Relaxed structures: amorphous Hf71Nb29 oxide

A learned potential made each cell by melting and quenching, and DFT then relaxed it at 0 K.

A cell of the glass, with its volume free (Hf23Nb10O71), relaxed in r2SCAN+rVV10:
104
Lattice="10.6221 0 0 0 10.6221 0 0 0 10.6221" pbc="T T T"
O 0.194 8.871 0.056
O 7.348 3.672 0.449
O 9.885 4.437 0.552
Nb 1.738 10.339 0.617
Hf 5.466 10.608 0.609
O 7.548 6.863 0.723
O 0.736 6.549 0.837
O 1.719 4.054 0.853
O 4.244 4.713 0.927
O 4.422 7.473 0.908
O 3.546 10.493 0.916
O 4.443 2.209 0.989
O 9.596 1.927 1.285
O 1.621 1.675 1.444
O 7.097 1.14 1.475
Nb 8.507 10.464 1.626
Nb 3.283 3.322 1.933
O 6.548 9.46 2.008
O 0.032 10.349 1.977
Hf 0.174 8.089 2.067
O 2.067 8.792 2.142
Hf 7.968 2.91 2.25
Nb 0.512 4.947 2.168
O 8.842 8.636 2.244
Hf 3.859 6.422 2.418
Nb 7.724 6.844 2.52
O 9.677 6.347 2.667
O 7.466 4.934 2.899
O 1.84 6.036 2.907
Hf 0.206 1.634 3.024
O 6.02 2.668 3.12
O 5.846 6.847 3.069
O 9.808 3.776 3.186
O 1.56 3.426 3.298
O 8.864 0.992 3.36
O 4.191 4.584 3.361
O 3.496 2.092 3.478
O 4.231 10.208 3.586
Hf 5.663 8.785 3.935
O 1.542 0.541 4.101
O 3.742 7.681 4.121
Hf 2.371 9.344 4.099
Nb 5.081 1.362 4.214
O 0.412 8.373 4.158
O 7.699 7.901 4.343
O 6.543 0.076 4.422
Hf 6.037 4.44 4.399
O 7.965 2.944 4.532
Hf 2.219 2.245 5.176
O 0.022 2.356 5.19
Nb 9.353 4.192 5.214
Nb 9.383 8.202 5.155
Hf 8.086 1.008 5.283
O 9.904 6.074 5.327
O 9.241 10.01 5.407
O 5.516 2.83 5.563
O 3.898 1.086 5.708
O 5.306 5.844 5.661
O 7.627 4.949 5.793
O 5.39 8.738 5.891
O 2.429 8.955 6.065
Hf 3.749 7.124 6.308
O 3.162 3.381 6.579
O 2.105 6.004 6.655
O 1.707 1.09 6.816
O 10.285 4.105 6.849
O 8.664 1.928 6.922
O 6.255 0.881 7.022
O 9.106 7.895 6.985
Nb 4.617 2.106 7.408
Hf 0.03 1.957 7.514
Hf 6.444 5.503 7.477
Hf 10.168 6.135 7.517
Hf 5.706 9.521 7.733
Hf 2.095 9.895 7.841
O 4.404 5.725 7.894
O 10.554 10.428 7.934
O 6.402 7.446 8.043
O 0.745 8.04 8.049
O 3.922 8.302 7.978
O 4.002 0.353 8.07
O 6.279 3.249 8.148
O 7.744 10.005 8.128
Hf 2.575 4.717 8.175
O 8.409 5.219 8.228
Hf 7.652 1.409 8.633
O 1.219 3.125 8.694
O 3.891 3.154 8.938
O 0.804 5.534 8.918
Hf 9.43 9.078 8.85
O 9.457 2.157 9.249
O 9.537 7.055 9.454
Hf 4.835 7.195 9.596
O 6.156 5.442 9.673
O 2.915 6.352 9.679
O 1.254 0.788 9.777
O 6.002 1.391 9.793
Nb 1.259 7.302 9.783
O 2.376 9.049 9.768
O 5.566 9.221 9.805
Hf 5.454 3.495 10.241
Hf 8.324 5.386 10.196
O 8.601 10.307 10.411
Hf 0.424 2.634 10.506

A cell of the glass, with its volume free (Hf23Nb8O66), relaxed in r2SCAN+rVV10:
97
Lattice="10.6877 0 0 0 10.6877 0 0 0 10.6877" pbc="T T T"
O 0.509 10.062 0.179
O 3.162 3.985 0.345
O 10.073 7.057 0.357
Hf 2.217 5.841 0.591
Hf 6.162 6.195 0.581
Hf 3.949 8.603 0.602
O 5.651 3.167 0.664
O 0.635 4.579 0.684
O 5.259 10.091 1.024
Nb 1.842 0.539 1.054
O 6.992 1.129 1.225
O 8.31 9.43 1.198
O 3.735 1.514 1.509
O 9.296 2.975 1.451
Hf 9.695 5.417 1.463
O 7.678 5.202 1.569
Hf 7.322 3.063 1.78
O 5.573 7.762 1.776
O 2.914 7.351 1.929
O 5.195 5.231 2.104
O 2.717 9.746 2.073
Hf 4.191 3.479 2.152
Hf 6.815 10.037 2.326
O 2.571 4.905 2.627
O 1.466 1.14 2.723
O 0.484 6.774 2.686
O 10.494 9.498 3.184
O 6.092 2.926 3.297
Hf 4.346 6.541 3.349
Hf 1.562 8.48 3.341
O 10.159 4.535 3.398
O 8.07 0.643 3.725
Hf 3.339 0.675 3.747
O 5.397 0.397 3.912
O 3.664 2.692 3.928
Nb 1.063 5.32 3.878
O 7.587 8.905 3.907
O 2.532 6.908 4.407
O 3.093 9.476 4.503
Nb 9.321 10.059 4.486
O 5.093 7.887 4.609
O 8.106 3.225 4.752
O 4.588 5.148 4.75
Hf 6.645 1.724 4.866
O 7.887 6.081 5.062
O 1.942 4.479 5.349
O 1.03 8.572 5.395
O 10.272 0.551 5.548
O 2.471 1.248 5.484
O 10.631 5.969 5.504
Hf 6.942 7.851 5.5
Hf 3.802 3.664 5.704
Nb 8.836 4.571 5.669
Nb 3.24 8.14 5.929
O 9.01 8.707 5.901
O 5.516 2.707 6.329
O 10.402 3.475 6.322
Hf 0.925 1.707 6.561
O 7.705 1.138 6.662
Hf 10.558 7.738 6.734
O 6.349 9.377 6.8
O 4.635 7.32 6.939
O 2.048 6.791 7.138
Hf 1.015 4.881 7.233
O 2.423 3.195 7.313
O 7.729 4.388 7.315
O 2.922 9.254 7.396
O 7.414 7.221 7.491
O 4.317 4.813 7.697
O 10.028 5.993 7.835
O 1.227 0.691 8.17
Hf 5.876 3.66 8.177
Nb 7.811 0.819 8.461
O 0.04 8.642 8.536
Nb 6.576 8.711 8.509
Hf 3.676 6.623 8.574
O 0.569 3.46 8.717
Hf 8.249 5.83 8.814
O 8.334 9.619 8.867
Hf 1.743 9.654 8.962
O 4.214 2.366 9.148
O 2.165 5.23 9.153
O 6.126 10.607 9.177
O 9.35 1.438 9.295
O 6.818 2.247 9.265
Nb 2.529 3.231 9.378
O 4.995 8.2 9.431
O 6.386 5.168 9.451
O 2.39 7.801 9.975
O 9.075 4.589 10.128
O 7.603 7.404 10.051
O 3.146 10.422 10.303
Hf 10.188 2.936 10.356
Hf 9.489 8.827 10.476
O 1.459 2.067 10.585
O 4.193 6.26 10.612
Hf 5.302 1.182 10.665

A cell of the glass, with its volume free (Hf22Nb10O69), relaxed in r2SCAN+rVV10:
101
Lattice="10.7436 0 0 0 10.7436 0 0 0 10.7436" pbc="T T T"
Hf 2.528 7.673 0.034
Hf 2.51 1.868 0.479
Nb 10.087 2.576 0.846
O 0.579 8.069 1.005
Hf 4.881 9.966 1.027
O 4.361 1.21 1.162
O 1.043 3.46 1.24
O 6.247 8.329 1.203
O 2.016 10.667 1.314
O 6.397 3.165 1.437
O 6.482 5.661 1.418
O 2.554 6.193 1.398
O 3.696 8.387 1.728
Nb 0.441 9.896 1.687
O 4.192 4.395 1.827
O 7.554 10.687 1.772
Hf 4.651 6.606 1.964
O 10.167 0.779 2.207
O 8.857 8.289 2.284
O 8.96 2.899 2.393
Hf 2.196 4.596 2.467
O 8.978 5.597 2.59
O 2.749 2.442 2.664
Hf 4.884 2.539 2.698
Hf 7.426 4.266 2.9
Nb 10.017 7.003 3.065
Hf 7.015 8.921 3.11
O 5.302 10.213 3.103
Nb 8.447 0.984 3.25
O 0.636 9.038 3.402
O 0.897 5.917 3.461
O 6.059 7.076 3.501
O 6.83 1.938 3.571
O 5.714 4.104 4.004
O 3.638 6.443 3.959
O 8.224 10.122 4.222
O 2.56 4.161 4.453
O 2.611 0.261 4.586
O 4.546 1.847 4.635
O 0.439 2.457 4.747
Nb 2.229 2.187 4.782
O 9.398 7.15 4.807
O 8.098 3.944 4.96
Nb 4.887 7.371 5.045
O 8.934 1.497 5.076
O 6.065 8.918 5.072
Hf 4.785 10.549 5.088
Hf 1.533 9.419 5.236
O 3.576 8.793 5.368
Nb 1.717 5.675 5.482
Hf 6.31 2.788 5.559
O 10.321 9.739 5.725
O 1.161 7.508 5.856
O 6.504 0.679 6.045
O 0.236 4.787 5.971
Hf 9.614 3.189 6.113
Hf 8.617 0.066 6.537
O 5.414 6.438 6.548
Nb 9.695 8.053 6.528
O 2.421 2.357 6.587
O 8.06 8.763 6.668
O 2.846 5.267 6.892
O 4.966 2.637 7.149
O 7.584 2.608 7.241
O 1.73 10.226 7.184
O 10.114 1.406 7.423
O 4.542 10.5 7.354
O 9.351 4.238 7.871
O 10.029 6.914 7.991
Hf 3.175 3.552 8.07
O 10.006 9.513 8.149
Hf 5.942 1.109 8.179
O 3.49 7.857 8.19
O 7.779 0.27 8.399
Nb 4.906 6.627 8.441
Nb 3.149 9.809 8.454
O 4.763 4.777 8.647
O 1.343 3.877 8.749
Hf 0.467 0.317 8.758
O 6.449 7.375 8.984
Hf 10.681 5.192 9.111
Hf 8.054 3.288 9.15
O 2.65 0.813 9.264
O 1.442 9.173 9.494
O 6.178 2.585 9.561
O 1.223 6.619 9.679
O 7.152 4.945 9.826
Hf 10.312 8.174 9.777
O 8.303 8.62 10.139
O 5.95 10.669 10.09
O 3.564 3.203 10.161
O 3.799 9.294 10.203
O 0.589 1.59 10.433
O 9.659 3.971 10.438
Hf 7.92 10.528 10.431
O 8.686 1.735 10.47
O 4.464 6.441 10.526
O 9.411 6.425 10.47
Hf 5.37 4.189 10.68
Hf 7.464 6.853 10.702
O 10.141 10.153 10.683

A cell of the glass, with its volume free (Hf23Nb8O66), relaxed in r2SCAN+rVV10:
97
Lattice="10.5807 0 0 0 10.5807 0 0 0 10.5807" pbc="T T T"
Nb 0.98 8.398 0.016
Hf 3.438 5.264 0.135
O 9.834 9.057 0.181
O 2.731 7.264 0.361
Hf 7.552 1.514 0.496
Hf 8.866 5.19 0.6
O 5.076 3.801 0.7
O 1.541 1.959 0.767
Hf 4.754 7.908 0.838
O 5.426 0.876 0.906
Hf 3.617 2.189 0.866
O 6.823 8.011 1.011
O 9.489 1.775 1.295
O 10.294 6.706 1.36
O 7.602 3.393 1.47
O 2.539 4.095 1.492
O 4.749 6.064 1.635
O 7.461 5.734 2.011
O 10.089 4.202 2.121
O 3.175 0.643 2.219
O 1.324 8.878 2.186
O 4.486 9.158 2.304
Hf 5.865 4.413 2.491
O 7.456 1.013 2.669
O 8.778 8.947 2.702
Hf 5.392 0.462 2.851
O 4.798 2.481 2.896
Nb 8.989 2.896 2.946
Hf 7.283 7.473 3.002
Hf 10.422 7.673 3.026
Hf 1.456 4.409 3.123
Nb 2.609 9.843 3.345
O 3.059 5.544 3.776
O 9.655 1.287 3.894
O 7.556 3.671 3.934
O 0.684 6.102 3.904
O 6.563 9.539 3.934
O 5.797 6.619 3.995
Nb 8.425 10.342 4.002
O 2.22 2.879 4.127
O 8.844 6.775 4.127
O 1.406 0.155 4.376
O 3.095 8.228 4.378
O 10.361 3.63 4.469
O 4.141 0.262 4.569
O 5.088 4.262 4.636
Nb 4.062 6.67 4.782
O 9.844 9.213 4.965
Hf 4.05 2.481 5.059
Hf 0.664 1.857 5.231
O 5.922 1.783 5.348
Hf 10.139 5.633 5.563
O 7.848 0.072 5.742
Hf 6.719 3.801 5.825
Hf 5.676 10.215 5.983
O 0.919 7.322 6.132
O 5.304 8.241 6.145
O 8.528 4.707 6.342
O 2.352 1.884 6.479
O 9.926 1.579 6.644
O 3.651 6.135 6.585
O 1.128 4.794 6.714
Nb 10.174 8.798 6.802
O 9.3 7.008 6.942
O 4.348 3.372 7.058
O 1.094 9.84 7.106
O 6.187 5.321 7.281
O 4.198 0.048 7.443
O 7.166 2.776 7.454
Hf 8.284 1.111 7.642
Nb 1.907 6.749 7.668
Hf 2.443 3.592 7.822
O 6.592 10.533 7.761
Hf 5.063 7.28 7.923
Hf 8.022 5.856 8.059
O 3.134 8.044 8.075
O 9.037 9.532 8.101
Hf 2.373 0.369 8.161
O 7.03 7.594 8.375
O 1.27 2.113 8.703
O 0.624 7.613 8.838
Hf 5.672 3.851 8.907
O 2.165 5.353 8.976
Hf 5.348 0.158 9.341
O 4.908 5.861 9.429
O 9.015 1.536 9.473
O 3.588 3.464 9.538
O 6.258 2.045 9.563
O 7.492 4.575 9.602
O 5.022 8.734 9.596
O 3.541 0.947 9.78
O 8.892 6.634 9.79
O 1.663 9.866 9.834
Hf 8.073 8.537 9.912
O 10.299 4.068 10.136
Nb 0.095 2.298 10.304
O 7.244 10.291 10.274

A cell of the glass, with its volume free (Hf22Nb10O69), relaxed in r2SCAN+rVV10:
101
Lattice="10.9383 0 0 0 10.9383 0 0 0 10.9383" pbc="T T T"
Hf 1.04 9.735 0.006
Hf 2.636 6.872 0.134
O 7.46 8.982 0.083
O 4.573 4.07 0.611
O 10.016 9.494 0.604
O 3.726 1.301 0.688
O 5.155 10.091 0.986
Nb 5.963 8.348 1.081
O 1.168 0.313 1.212
Nb 0.536 4.141 1.249
O 2.26 8.591 1.268
O 10.808 5.985 1.366
O 2.171 3.148 1.597
O 8.87 0.453 1.754
O 3.519 6.339 1.906
O 6.287 6.547 1.853
O 10.452 2.765 1.994
Nb 4.913 5.067 2.06
Nb 9.181 9.236 2.316
O 8.813 7.364 2.361
Hf 2.384 1.238 2.455
O 7.25 9.467 2.564
O 6.626 4.403 2.918
O 5.011 8.542 2.891
O 5.681 1.734 2.98
Hf 5.573 10.637 3.035
Hf 3.07 8.497 3.057
O 0.006 8.604 3.055
O 3.555 10.669 3.09
O 1.032 4.921 3.223
Hf 9.832 1.408 3.33
Hf 10.514 6.434 3.538
O 9.157 4.914 3.586
Hf 7.538 6.21 3.633
O 4.32 4.325 3.766
O 0.799 0.555 3.88
O 9.487 10.345 4.007
O 2.32 2.601 4.075
O 8.132 2.322 4.201
Nb 6.35 2.941 4.202
O 2.913 6.854 4.228
Hf 2.505 4.693 4.557
O 2.187 9.347 4.738
O 8.968 7.161 4.827
O 6.16 6.853 4.901
Nb 0.186 9.57 4.905
O 6.073 10.649 4.937
O 10.517 2.483 5.028
O 0.518 7.628 5.18
Hf 9.244 3.934 5.537
O 7.298 4.589 5.497
Hf 1.421 1.821 5.695
O 10.562 5.369 5.656
O 5.644 2.222 5.803
Hf 2.591 7.79 6.068
O 2.079 5.815 6.312
O 2.661 3.463 6.417
O 0.705 10.905 6.372
O 9.932 9.231 6.475
Nb 6.713 0.107 6.63
O 3.057 0.899 6.554
Hf 10.04 7.088 6.641
Hf 6.335 6.069 6.656
O 8.444 0.822 6.753
O 4.327 6.918 6.934
O 5.096 4.468 7.05
O 3.881 9.279 7.204
O 7.004 9.343 7.15
Hf 4.264 2.315 7.386
O 8.154 6.912 7.392
O 1.438 8.613 7.438
O 9.337 3.759 7.632
Hf 10.042 0.026 7.749
O 0.356 1.987 7.668
Hf 3.351 5.192 7.697
Hf 2.309 10.442 7.925
O 5.62 0.859 8.033
O 10.772 6.182 8.374
O 5.995 6.973 8.655
Nb 4.426 8.139 8.675
O 3.684 3.657 8.928
Hf 7.558 8.309 8.89
Nb 10.329 2.943 9.011
O 8.864 9.885 9.018
O 3.337 1.218 9.082
O 3.122 6.681 9.104
O 0.627 10.589 9.15
O 5.707 9.415 9.311
O 9.356 1.423 9.504
O 3.095 9.562 9.706
O 8.764 7.059 10.044
Hf 4.83 0.202 10.182
O 0.961 2.74 10.222
Nb 10.389 6.326 10.173
O 0.827 7.677 10.402
O 10.096 4.384 10.458
O 6.671 0.862 10.572
Hf 2.941 2.868 10.605
Hf 8.399 0.056 10.752
O 1.872 5.034 10.876
O 4.647 7.607 10.863
